Relaxed structures from a DFT study of SnBr4 adsorbed on hydroxylated α-Al2O3(0001), with 15.3 bridging OH per nm²

They can include metastable forms and reference structures, such as a clean host or a free molecule. Learned potentials proposed many of the starting structures, and made any amorphous part.

The free adsorbate (4 Br and 1 Sn atoms), relaxed in r2SCAN+rVV10:
5
pbc="F F F"
Sn 0 0 0
Br -1.697 -1.073 -1.404
Br 2.159 -0.033 -1.158
Br -0.654 2.319 0.441
Br 0.192 -1.213 2.121

A slab (49 Al, 4 Br, 21 H, 84 O and 1 Sn atoms), relaxed in r2SCAN+rVV10 with the first 35 atoms held:
159
Lattice="12.5758 0 0 -6.2879 10.891 0 0 0 28" pbc="T T F"
Al 0.001 0 5
Al 8.085 1.556 5
Al 3.594 3.112 5
Al -0.897 4.668 5
Al 7.187 6.224 5
Al 2.696 7.78 5
Al -1.796 9.335 5
O 11.002 0.59 5.137
O 1.299 1.069 5.137
O 3.871 1.453 5.137
O 6.511 2.146 5.137
O 9.383 2.625 5.137
O -0.621 3.009 5.137
O 2.019 3.702 5.137
O 4.892 4.181 5.137
O 7.464 4.565 5.137
O -2.472 5.258 5.137
O 0.401 5.737 5.137
O 2.972 6.121 5.137
O 5.612 6.814 5.137
O -4.091 7.293 5.137
O -1.519 7.677 5.137
O 1.121 8.369 5.137
O 3.994 8.848 5.137
O 6.565 9.233 5.137
O -3.37 9.925 5.137
O -0.498 10.404 5.137
O 2.074 10.789 5.137
Al 5.391 1.038 6.002
Al 0.899 2.594 6.002
Al 8.984 4.149 6.002
Al 4.492 5.705 6.002
Al 0.001 7.261 6.002
Al -4.49 8.817 6.002
Al 3.594 10.373 6.002
Al 2.696 0.52 6.28
Al 10.778 2.075 6.278
Al 6.289 3.632 6.283
Al 1.798 5.188 6.279
Al -2.695 6.741 6.284
Al 5.391 8.296 6.282
Al 0.901 9.854 6.282
O 4.277 0.06 7.291
O 6.784 0.552 7.285
O 9.595 0.93 7.276
O -0.222 1.624 7.269
O 2.298 2.114 7.276
O 5.103 2.483 7.282
O 7.868 3.176 7.278
O 10.381 3.672 7.275
O 0.611 4.046 7.277
O 3.378 4.733 7.275
O 5.893 5.226 7.278
O 8.7 5.603 7.277
O -1.114 6.292 7.28
O 1.4 6.78 7.274
O 4.211 7.153 7.277
O 6.974 7.846 7.281
O -3.093 8.35 7.293
O -0.28 8.718 7.286
O 2.481 9.397 7.278
O 4.992 9.892 7.272
O -4.768 10.269 7.289
Al 12.564 0 8.138
Al 3.592 3.117 8.149
Al 8.087 1.554 8.154
Al -0.904 4.67 8.153
Al 7.19 6.223 8.156
Al 2.701 7.772 8.151
Al -1.785 9.333 8.156
Al 5.393 1.039 8.617
Al 0.884 2.616 8.595
Al 8.98 4.146 8.613
Al 4.497 5.701 8.614
Al 0.007 7.254 8.614
Al -4.49 8.817 8.622
Al 3.586 10.364 8.613
O 1.073 0.974 9.422
O 8.357 0.114 9.462
O 11.176 0.47 9.462
O 3.865 1.644 9.475
O 6.702 2.03 9.461
O 9.198 2.513 9.46
O -0.627 3.231 9.459
O 2.212 3.582 9.453
O 4.711 4.061 9.456
O 7.467 4.79 9.463
O -2.287 5.144 9.462
O 0.22 5.624 9.465
O 2.977 6.333 9.461
O 5.803 6.698 9.467
O 8.305 7.19 9.466
O -1.525 7.9 9.453
O 1.32 8.249 9.451
O 3.818 8.734 9.462
O 6.566 9.458 9.461
O -3.163 9.847 9.529
O -0.699 10.311 9.523
Al 2.6 0.557 10.294
Al 10.772 2.068 10.389
Al 6.304 3.629 10.397
Al 1.81 5.169 10.392
Al -2.693 6.729 10.396
Al 5.397 8.289 10.396
Al 0.927 9.836 10.393
Al 12.537 0.008 10.713
Al 8.062 1.571 10.727
Al 3.609 3.121 10.727
Al -0.914 4.68 10.723
Al 7.169 6.24 10.734
Al 2.686 7.783 10.722
Al -1.774 9.302 10.738
O 2.504 1.948 11.53
O 5.149 2.647 11.533
O -0.224 8.817 11.521
O -4.74 10.464 11.534
O 6.93 0.435 11.607
O 9.601 1.09 11.562
O -0.422 1.536 11.607
H 0.293 2.193 11.618
O 7.675 3.096 11.617
O -2.05 3.552 11.596
O 0.627 4.186 11.569
O 3.173 4.628 11.624
O 6.036 5.111 11.6
O 8.711 5.774 11.572
O -1.32 6.198 11.615
O 1.559 6.65 11.603
O 4.225 7.315 11.567
O 6.769 7.767 11.623
O -2.939 8.23 11.586
O 2.289 9.309 11.609
O 5.15 9.775 11.615
H 8.434 3.702 11.651
H 3.927 5.24 11.674
H -0.573 6.819 11.653
H 7.524 8.377 11.659
H 3.039 9.924 11.657
H 5.122 0.476 11.811
O -1.962 10.799 12.021
H 0.029 8.899 12.447
H -4.698 10.77 12.449
H 7.258 0.157 12.472
H 9.758 1.305 12.482
H 2.408 1.859 12.482
H 5.296 2.796 12.471
H -1.712 3.292 12.456
H 0.782 4.455 12.476
H 6.362 4.827 12.458
H 8.888 5.987 12.489
H 1.919 6.392 12.455
H 4.391 7.547 12.48
H -2.704 7.971 12.483
H 5.521 9.509 12.461
Sn -1.995 10.749 14.096
Br 1.913 0.79 14.556
Br 0.364 9.836 14.603
Br 5.162 2.145 14.799
Br -2.897 8.484 14.83

A slab (49 Al, 4 Br, 21 H, 84 O and 1 Sn atoms), relaxed in r2SCAN+rVV10 with the first 35 atoms held:
159
Lattice="12.5758 0 0 -6.2879 10.891 0 0 0 28" pbc="T T F"
Al 0.001 0 5
Al 8.085 1.556 5
Al 3.594 3.112 5
Al -0.897 4.668 5
Al 7.187 6.224 5
Al 2.696 7.78 5
Al -1.796 9.335 5
O 11.002 0.59 5.137
O 1.299 1.069 5.137
O 3.871 1.453 5.137
O 6.511 2.146 5.137
O 9.383 2.625 5.137
O -0.621 3.009 5.137
O 2.019 3.702 5.137
O 4.892 4.181 5.137
O 7.464 4.565 5.137
O -2.472 5.258 5.137
O 0.401 5.737 5.137
O 2.972 6.121 5.137
O 5.612 6.814 5.137
O -4.091 7.293 5.137
O -1.519 7.677 5.137
O 1.121 8.369 5.137
O 3.994 8.848 5.137
O 6.565 9.233 5.137
O -3.37 9.925 5.137
O -0.498 10.404 5.137
O 2.074 10.789 5.137
Al 5.391 1.038 6.002
Al 0.899 2.594 6.002
Al 8.984 4.149 6.002
Al 4.492 5.705 6.002
Al 0.001 7.261 6.002
Al -4.49 8.817 6.002
Al 3.594 10.373 6.002
Al 2.696 0.519 6.28
Al 10.78 2.075 6.28
Al 6.289 3.631 6.281
Al 1.797 5.187 6.28
Al -2.694 6.743 6.281
Al 5.391 8.298 6.281
Al 0.899 9.854 6.28
O 4.276 0.066 7.279
O 6.789 0.559 7.278
O 9.598 0.933 7.278
O -0.216 1.622 7.28
O 2.297 2.115 7.277
O 5.106 2.489 7.279
O 7.869 3.177 7.281
O 10.382 3.671 7.279
O 0.614 4.045 7.279
O 3.377 4.733 7.279
O 5.891 5.227 7.278
O 8.699 5.6 7.279
O -1.115 6.288 7.28
O 1.399 6.782 7.278
O 4.208 7.156 7.279
O 6.97 7.845 7.28
O -3.093 8.339 7.278
O -0.283 8.712 7.278
O 2.479 9.4 7.279
O 4.992 9.895 7.278
O -4.774 10.268 7.278
Al 8.086 1.554 8.15
Al 3.594 3.111 8.149
Al 2.696 7.778 8.15
Al -1.795 9.335 8.15
Al -0.897 4.666 8.151
Al 7.188 6.223 8.15
Al -6.286 10.89 8.15
Al 5.387 1.039 8.611
Al 0.895 2.594 8.61
Al 8.98 4.15 8.612
Al 4.489 5.706 8.611
Al -0.003 7.262 8.61
Al -4.493 8.818 8.611
Al 3.592 10.373 8.61
O 8.361 0.12 9.459
O 11.185 0.478 9.469
O 1.111 0.964 9.463
O 3.868 1.674 9.464
O 6.694 2.034 9.468
O 9.196 2.521 9.468
O -0.623 3.233 9.465
O 2.202 3.591 9.464
O 4.704 4.076 9.463
O 7.462 4.787 9.466
O -2.289 5.146 9.469
O 0.213 5.633 9.467
O 2.971 6.344 9.463
O 5.796 6.7 9.467
O 8.297 7.187 9.464
O -1.523 7.899 9.46
O 1.307 8.256 9.463
O 3.808 8.744 9.465
O 6.562 9.455 9.46
O -3.184 9.817 9.466
O -0.686 10.3 9.465
Al 2.694 0.516 10.388
Al 10.781 2.073 10.387
Al 6.287 3.628 10.387
Al 1.797 5.186 10.385
Al -2.695 6.742 10.386
Al 5.391 8.296 10.385
Al 0.902 9.851 10.38
Al 12.554 0.019 10.721
Al 8.063 1.574 10.721
Al 3.568 3.131 10.717
Al -0.922 4.689 10.724
Al 7.163 6.242 10.722
Al 2.674 7.799 10.721
Al -1.816 9.355 10.721
O 6.937 0.438 11.596
O 9.604 1.097 11.568
O -0.42 1.541 11.631
O 2.437 2 11.594
H 0.335 2.153 11.645
O 5.108 2.655 11.562
O 7.659 3.091 11.637
O -2.044 3.554 11.613
O 0.62 4.213 11.569
O 3.169 4.651 11.628
O 6.038 5.109 11.61
H 3.923 5.264 11.649
O 8.705 5.767 11.57
O -1.323 6.212 11.632
O 1.551 6.666 11.612
H -0.572 6.83 11.646
O 4.215 7.322 11.568
O 6.765 7.765 11.627
O -2.952 8.227 11.595
H 7.518 8.379 11.641
O -0.271 8.871 11.55
O 2.272 9.319 11.627
O 5.144 9.777 11.611
O -4.766 10.43 11.556
H 4.824 0.6 11.655
H 8.412 3.707 11.658
H 3.024 9.935 11.651
O -2.215 10.872 11.651
H 7.318 0.146 12.428
H 2.784 1.733 12.448
H -1.641 3.265 12.434
H 6.434 4.824 12.437
H 1.956 6.378 12.433
H -2.582 7.964 12.441
H 5.548 9.489 12.434
H 9.768 1.357 12.474
H 5.251 2.923 12.469
H 0.79 4.477 12.473
H 8.87 6.037 12.473
H 4.38 7.587 12.472
H -0.093 9.084 12.466
H -4.593 10.666 12.467
Br 6.009 1.429 14.706
Br -1.489 8.467 14.826
Br 2.045 0.609 14.88
Sn -1.985 10.769 15.529
Br -1.924 10.791 17.984
